Relaxed structures from a DFT study of a Si dangling bond (backed by three Si, a centre of the Pb family) near the interface of SiO2 on Si(001) (model 2)

They can include metastable forms and reference structures, such as a clean host or a free molecule. Learned potentials proposed many of the starting structures, and made any amorphous part.

A periodic cell (H11O168Si334, charge -1), relaxed in HSE06:
513
Lattice="12.1738 12.1738 0 -12.1738 12.1738 0 0.0833 -0.0539 29.9199" pbc="T T T"
H -0.074 8.158 0.071
H -0.075 20.334 0.072
Si -3.126 6.939 0.228
Si -3.127 19.114 0.229
Si -5.143 10.743 0.557
Si 7.028 10.741 0.554
Si 4.105 5.251 0.685
O -4.337 7.922 0.69
O 7.835 7.921 0.693
Si 4.108 17.425 0.684
Si -11.243 12.577 0.84
Si 0.932 12.576 0.839
O -3.576 5.567 0.952
O -3.574 17.74 0.951
Si -2.122 3.007 1.113
O 3.891 6.8 1.089
Si -1.029 7.745 1.111
Si -2.122 15.18 1.113
O 3.892 18.973 1.087
Si -1.03 19.92 1.112
Si 0.011 4.096 1.238
O -10.13 11.426 1.172
O 2.044 11.425 1.171
H -8.646 13.397 1.165
H 3.527 13.397 1.168
Si -7.259 13.926 1.246
Si 4.914 13.926 1.246
Si 0.012 16.269 1.24
Si -1.262 11.636 1.286
Si 10.91 11.636 1.288
O 2.987 9.098 1.906
O 2.987 21.272 1.905
Si -4.861 8.841 1.962
Si 7.311 8.841 1.963
Si -6.02 12.221 2.231
Si 6.153 12.22 2.229
Si 1.128 2.336 2.31
Si -3.439 4.589 2.257
Si 1.129 14.509 2.309
Si -3.44 16.763 2.257
Si 3.544 7.652 2.436
Si -7.433 15.93 2.382
Si 4.742 15.931 2.382
Si 3.545 19.826 2.434
Si -0.128 6.066 2.484
Si -1.181 9.647 2.486
Si -9.659 10.56 2.474
Si 2.515 10.561 2.474
Si -2.251 13.32 2.501
Si 9.923 13.321 2.502
Si -0.128 18.24 2.484
Si -1.182 21.821 2.487
Si -6.585 8.006 3.526
Si 5.588 8.006 3.527
Si -3.144 9.188 3.637
Si 9.029 9.188 3.637
Si -7.817 11.494 3.628
Si 4.357 11.494 3.627
Si -5.437 16.444 3.552
Si 6.738 16.444 3.553
Si 2.957 3.003 3.687
Si 1.793 6.675 3.715
Si -4.242 12.833 3.653
Si 7.932 12.833 3.652
Si 2.957 15.177 3.687
Si 1.793 18.85 3.714
Si -1.903 5.458 3.841
Si 0.636 10.218 3.842
Si -1.903 17.632 3.841
Si 0.637 22.392 3.843
Si -0.526 1.814 3.889
Si -0.526 13.987 3.888
Si -6.043 6.126 4.908
Si 6.13 6.125 4.908
Si -7.233 9.717 5.032
Si 4.94 9.717 5.032
Si -3.681 10.993 5.032
Si 8.493 10.994 5.031
Si -8.494 13.338 4.982
Si 3.68 13.338 4.981
Si 7.309 14.65 5.003
Si -4.865 14.65 5.003
Si 2.39 4.835 5.057
Si -2.538 7.352 5.058
Si 0.049 12.104 5.137
Si 2.39 17.01 5.056
Si -2.537 19.526 5.058
Si 0.049 24.279 5.138
Si -1.201 3.655 5.171
Si 1.222 8.426 5.18
Si -1.201 15.829 5.171
Si 1.223 20.6 5.181
Si 4.291 5.477 6.313
Si 4.289 17.653 6.312
Si -4.319 6.703 6.415
Si -0.674 7.886 6.442
Si -9.069 9.094 6.412
Si 3.104 9.092 6.412
Si -5.469 10.361 6.417
Si 6.706 10.362 6.415
Si -1.836 11.537 6.411
Si 10.338 11.538 6.412
Si -10.278 12.736 6.422
Si 1.896 12.736 6.421
Si -6.687 14.003 6.358
Si 5.487 14.003 6.357
Si -3.061 15.207 6.435
Si 9.112 15.206 6.435
Si -4.319 18.876 6.414
Si -0.673 20.06 6.441
Si 0.619 4.27 6.494
Si 0.619 16.445 6.494
Si 3.681 7.269 7.748
Si -6.078 12.187 7.745
Si 6.097 12.187 7.744
Si -7.292 15.833 7.72
Si 4.881 15.834 7.717
Si 3.682 19.444 7.75
Si 1.253 2.397 7.775
Si -3.672 4.872 7.77
Si -0.031 6.088 7.822
Si -4.896 8.53 7.775
Si 7.281 8.531 7.771
Si -1.236 9.727 7.787
Si -9.69 10.92 7.778
Si 2.484 10.92 7.777
Si -2.433 13.366 7.764
Si 9.742 13.366 7.767
Si 1.254 14.571 7.773
Si -3.672 17.047 7.77
Si -0.029 18.264 7.823
Si -1.233 21.902 7.787
Si -0.585 1.776 9.12
Si 3.07 3.036 9.118
Si 1.835 6.713 9.122
Si -6.71 7.918 9.136
Si 5.466 7.918 9.13
Si -3.066 9.119 9.129
Si 9.109 9.118 9.126
Si 0.623 10.331 9.115
Si -7.882 11.574 9.123
Si 4.293 11.572 9.121
Si -4.25 12.757 9.111
Si 7.923 12.757 9.112
Si -0.586 13.951 9.117
Si 3.07 15.211 9.117
Si -5.485 16.423 9.126
Si 6.685 16.423 9.124
Si 1.835 18.892 9.124
Si 0.624 22.508 9.117
Si -1.853 5.458 9.158
Si -1.853 17.637 9.158
Si -1.224 3.597 10.462
Si 2.443 4.873 10.455
Si -6.073 6.099 10.474
Si 6.102 6.103 10.47
Si -2.447 7.315 10.49
Si 1.228 8.534 10.504
Si -7.304 9.759 10.49
Si 4.872 9.757 10.487
Si -3.65 10.946 10.491
Si 8.53 10.945 10.488
Si 0.022 12.133 10.506
Si -8.506 13.377 10.495
Si 3.671 13.377 10.491
Si -4.884 14.561 10.46
Si 7.289 14.565 10.459
Si -1.227 15.773 10.459
Si 2.446 17.049 10.453
Si -2.443 19.494 10.492
Si 1.231 20.713 10.509
Si 0.026 24.308 10.512
Si 0.607 4.242 11.787
Si 4.28 5.484 11.805
Si -4.262 6.728 11.849
Si -0.626 7.935 11.849
Si -5.483 10.377 11.841
Si 6.698 10.368 11.834
Si -3.054 15.132 11.803
Si 9.118 15.13 11.801
Si 0.603 16.428 11.778
Si 4.276 17.658 11.812
Si -4.261 18.904 11.846
Si -9.129 9.199 11.869
Si 3.046 9.185 11.86
Si -1.808 11.501 11.863
Si 10.366 11.501 11.864
Si -10.314 12.743 11.879
Si 1.86 12.739 11.867
Si -6.684 13.965 11.859
Si 5.49 13.962 11.862
Si -0.626 20.124 11.854
Si 1.251 2.442 13.145
Si -3.667 4.818 13.078
Si -0.049 6.065 13.12
Si 3.689 7.333 13.13
Si 1.249 14.617 13.123
Si -3.672 16.994 13.078
Si -0.048 18.248 13.117
Si 3.69 19.515 13.129
Si -4.824 8.604 13.206
Si 7.355 8.603 13.208
Si -2.463 13.306 13.197
Si 9.719 13.311 13.193
Si -7.271 15.832 13.154
Si 4.911 15.831 13.163
Si -1.19 9.72 13.312
Si 2.433 10.943 13.338
Si -6.155 12.129 13.265
Si 6.041 12.123 13.258
Si -1.177 21.91 13.326
Si -9.74 10.951 13.357
Si -0.571 1.77 14.446
Si 1.805 6.728 14.365
Si -0.576 13.969 14.429
Si -1.9 17.595 14.443
Si 1.801 18.924 14.364
Si -1.896 5.405 14.452
Si -6.657 7.969 14.498
Si 5.521 7.957 14.493
Si -9.072 15.191 14.491
Si 3.084 15.214 14.475
Si -5.432 16.431 14.507
Si 6.751 16.43 14.516
Si -4.304 12.688 14.579
Si 7.885 12.684 14.58
Si -3.037 9.162 14.685
Si 9.14 9.172 14.685
Si 4.27 11.495 14.737
Si 0.605 10.342 14.754
Si -7.922 11.539 14.77
Si 0.6 22.562 14.784
Si 2.541 4.96 15.66
Si 2.546 17.161 15.659
Si -1.183 3.583 15.76
Si -5.813 6.204 15.783
Si -2.766 7.104 15.837
Si -4.795 14.601 15.835
Si 7.415 14.603 15.838
Si -1.208 15.769 15.758
Si -5.818 18.371 15.788
Si -2.772 19.287 15.837
Si 3.667 13.46 15.933
Si 1.162 8.34 15.953
Si -0.02 12.321 15.992
Si -8.6 13.459 16.015
Si 1.159 20.539 15.953
Si 0.077 0.205 16.061
Si -7.324 9.582 16.097
Si 4.865 9.562 16.101
Si -3.687 10.98 16.134
Si 8.514 10.989 16.147
O -4.301 6.654 16.401
O -4.301 18.827 16.4
Si 0.629 4.447 16.941
Si 0.611 16.663 16.913
Si 4.224 6.02 16.986
Si 4.229 18.214 16.987
Si -0.684 7.268 17.098
Si -0.688 19.465 17.094
Si -2.07 12.447 17.213
Si 10.154 12.447 17.219
Si -6.65 14.149 17.168
Si 5.567 14.158 17.167
Si -2.838 14.768 17.156
Si 9.371 14.761 17.165
Si 3.214 8.204 17.263
Si 1.794 13.104 17.317
Si 3.209 20.396 17.263
O -0.047 5.838 17.541
Si -5.434 9.966 17.521
Si 6.756 9.966 17.523
Si -10.31 12.907 17.529
O -0.056 18.028 17.553
O -6.834 15.521 18.029
O 5.319 15.516 18.026
H 2.164 11.985 18.217
O -6.174 13.029 18.242
O 5.984 13.022 18.239
Si 1.488 2.914 18.439
O -0.845 8.043 18.509
Si 1.469 15.196 18.479
O -0.855 20.238 18.504
O -3.049 3.358 18.621
O -3.052 15.524 18.623
Si 4.267 4.385 18.654
Si 4.281 16.584 18.652
O 2.994 8.492 18.873
O 3.001 20.653 18.877
O 2.905 3.579 18.972
Si -6.155 11.615 19
Si 6.016 11.609 19.003
O 2.904 15.793 18.989
O -2.22 10.159 19.131
O 9.911 10.157 19.151
Si -4.895 8.412 19.336
Si 7.279 8.401 19.338
O -3.343 7.87 19.416
Si 10.499 11.648 19.384
Si -1.665 11.657 19.369
O -3.346 20.027 19.422
O -5.914 7.139 19.493
O 6.255 7.132 19.488
Si -1.92 8.637 19.527
Si -1.932 20.813 19.532
O -7.619 11.348 19.638
O 4.535 11.355 19.62
O 0.5 2.947 19.748
O -0.098 11.704 19.834
O 0.506 15.139 19.782
O -0.121 23.821 19.881
O 4.87 4.934 20.054
O 4.893 17.11 20.053
O -5.091 11.699 20.225
O 7.057 11.71 20.244
Si -3.261 15.375 20.224
Si 8.922 15.378 20.222
Si 2.937 8.305 20.479
H -5.117 9.23 20.549
H 7.054 9.221 20.55
O -4.26 14.148 20.515
O 7.907 14.158 20.504
Si 2.941 20.477 20.483
Si 5.378 6.351 20.623
O -2.512 12.232 20.625
O 9.642 12.233 20.632
Si 5.389 18.531 20.631
O -9.833 12.179 20.817
O 2.336 12.189 20.798
O -1.836 2.886 20.917
O 1.444 7.889 20.937
O -1.839 15.066 20.917
O 1.446 20.059 20.936
O -3.907 4.491 20.968
O 4.073 7.253 20.981
O -1.191 8.655 20.959
Si -8.516 11.247 20.967
Si 3.655 11.25 20.963
Si -4.037 12.627 21.005
Si 8.123 12.641 21.008
O -3.917 16.662 20.966
O 4.074 19.417 20.985
O -1.195 20.822 20.959
Si -0.247 2.763 21.145
O -8.93 9.71 21.193
O 3.233 9.718 21.188
Si -11.412 12.105 21.165
Si 0.758 12.114 21.157
Si -0.26 14.944 21.177
O 0.193 1.326 21.737
Si 0.025 7.905 21.713
O 0.191 13.503 21.745
Si 0.027 20.08 21.712
O -0.468 6.377 21.821
O -0.462 18.548 21.821
O -5.854 5.979 21.911
O -5.864 18.149 21.906
O -7.626 11.676 22.241
O 4.542 11.685 22.233
O 0.132 3.856 22.262
O 0.626 10.998 22.289
O 0.119 16.03 22.293
Si -4.83 16.951 22.285
Si 7.354 16.952 22.287
O 0.649 23.182 22.323
H -4.217 12.482 22.451
H 7.939 12.51 22.456
O -5.583 15.582 22.739
O 6.597 15.584 22.74
Si -0.167 5.272 22.943
Si -0.173 17.458 22.958
O 0.122 8.641 23.163
O 0.124 20.812 23.163
O -3.923 5.211 23.573
Si 0.047 10.212 23.553
O -3.93 17.386 23.568
Si 0.054 22.382 23.565
O 1.14 5.769 23.731
O -7.195 13.727 23.732
O 4.983 13.73 23.726
O 1.137 17.95 23.741
O -1.465 10.738 23.807
O 10.714 10.73 23.817
Si -7.571 12.164 23.768
Si 4.606 12.169 23.763
O -1.361 5.272 24.016
O -1.37 17.465 24.025
Si -6.067 14.811 24.078
Si 6.112 14.813 24.077
O -9.017 11.913 24.448
O 3.16 11.92 24.441
Si -2.754 4.783 24.615
O -6.455 11.388 24.628
O 5.72 11.385 24.616
Si -2.764 16.965 24.615
O -2.635 3.173 24.756
O -3.967 10.623 24.795
O 8.207 10.617 24.792
O -4.851 14.042 24.838
O 7.322 14.039 24.841
O -2.636 15.354 24.753
O 0.974 10.499 24.854
O 0.974 22.652 24.878
O 3.219 5.227 25.037
O 5.597 6.346 24.963
O -5.854 8.871 24.974
O 6.316 8.869 24.971
Si -2.451 11.093 25.035
Si 9.723 11.087 25.039
O 3.221 17.4 25.036
O 5.597 18.523 24.963
O -6.718 15.91 25.054
O 5.457 15.91 25.053
Si 1.635 5.401 25.204
O -2.526 12.71 25.225
O 9.644 12.703 25.231
Si 1.638 17.577 25.211
Si -5.45 10.383 25.363
Si 6.723 10.381 25.358
Si 4.731 5.089 25.495
Si -9.789 10.977 25.503
Si 2.383 10.984 25.494
Si -3.35 14.089 25.451
Si 8.824 14.083 25.453
Si 4.733 17.264 25.495
O 0.967 3.979 25.641
O 0.968 16.154 25.643
Si -6.139 7.591 25.895
Si 6.029 7.591 25.894
O -8.867 9.712 25.909
O 3.298 9.715 25.899
O -2.988 5.465 26.072
O -3.001 17.644 26.071
O 1.256 6.621 26.205
O -1.866 10.195 26.242
O 10.301 10.188 26.25
O 1.262 18.795 26.214
O -9.273 14.618 26.57
O 2.9 14.619 26.575
O -4.815 7.231 26.744
Si 1.374 2.909 26.792
O 7.349 7.235 26.751
Si 1.372 15.085 26.796
O 0.443 1.561 26.855
O -7.335 7.895 26.936
O 4.828 7.897 26.928
O -10.041 11.757 26.892
O 2.13 11.761 26.883
O 0.44 13.737 26.856
O -5.515 10.539 26.992
O 6.654 10.541 26.986
O -3.407 14.383 27.036
O 8.765 14.38 27.038
O 4.735 5.137 27.111
O 4.736 17.31 27.111
H -8.557 14.808 27.181
H 3.616 14.813 27.185
Si -3.908 6.013 27.285
Si -8.45 8.99 27.302
Si 3.716 8.993 27.293
Si -3.915 18.191 27.289
O -0.166 8.506 27.511
O -0.161 20.681 27.517
Si 1.076 7.43 27.595
Si -1.052 9.879 27.587
Si 1.081 19.606 27.603
Si -1.051 22.052 27.591
Si -11.278 12.403 27.693
Si 0.896 12.404 27.692
O -4.878 16.972 27.773
O 7.299 16.971 27.768
O 2.411 8.293 27.934
O -0.17 11.208 27.873
O 2.418 20.464 27.942
O -0.173 23.384 27.874
O -6.756 15.077 28.101
O 5.42 15.077 28.099
O 1.162 3.692 28.173
O 1.158 15.868 28.175
Si -6.412 16.667 28.159
Si 5.765 16.666 28.157
O -7.751 10.03 28.34
O 4.416 10.034 28.331
O -6.69 12.452 28.296
O 5.482 12.452 28.294
Si -6.345 10.856 28.375
Si 5.824 10.856 28.37
O -3.045 6.577 28.54
O -2.884 12.329 28.532
O 9.288 12.327 28.535
O -3.047 18.754 28.54
Si -3.307 13.89 28.554
Si 8.866 13.887 28.556
O 0.906 6.279 28.739
O 0.907 18.454 28.746
O -2.172 9.791 28.777
O -2.169 21.962 28.783
Si -6.325 13.833 29.061
Si 5.849 13.833 29.06
O -10.905 12.902 29.19
O 1.272 12.901 29.188
Si 1.299 4.795 29.32
O -4.732 13.975 29.302
O 7.441 13.974 29.304
Si 1.301 16.969 29.324
O -2.324 2.652 29.426
O -2.323 14.827 29.425
Si -2.779 11.092 29.609
Si 9.394 11.09 29.612
O -6.703 17.291 29.61
O 5.474 17.29 29.608
O 2.859 4.747 29.799
O 2.862 16.918 29.798
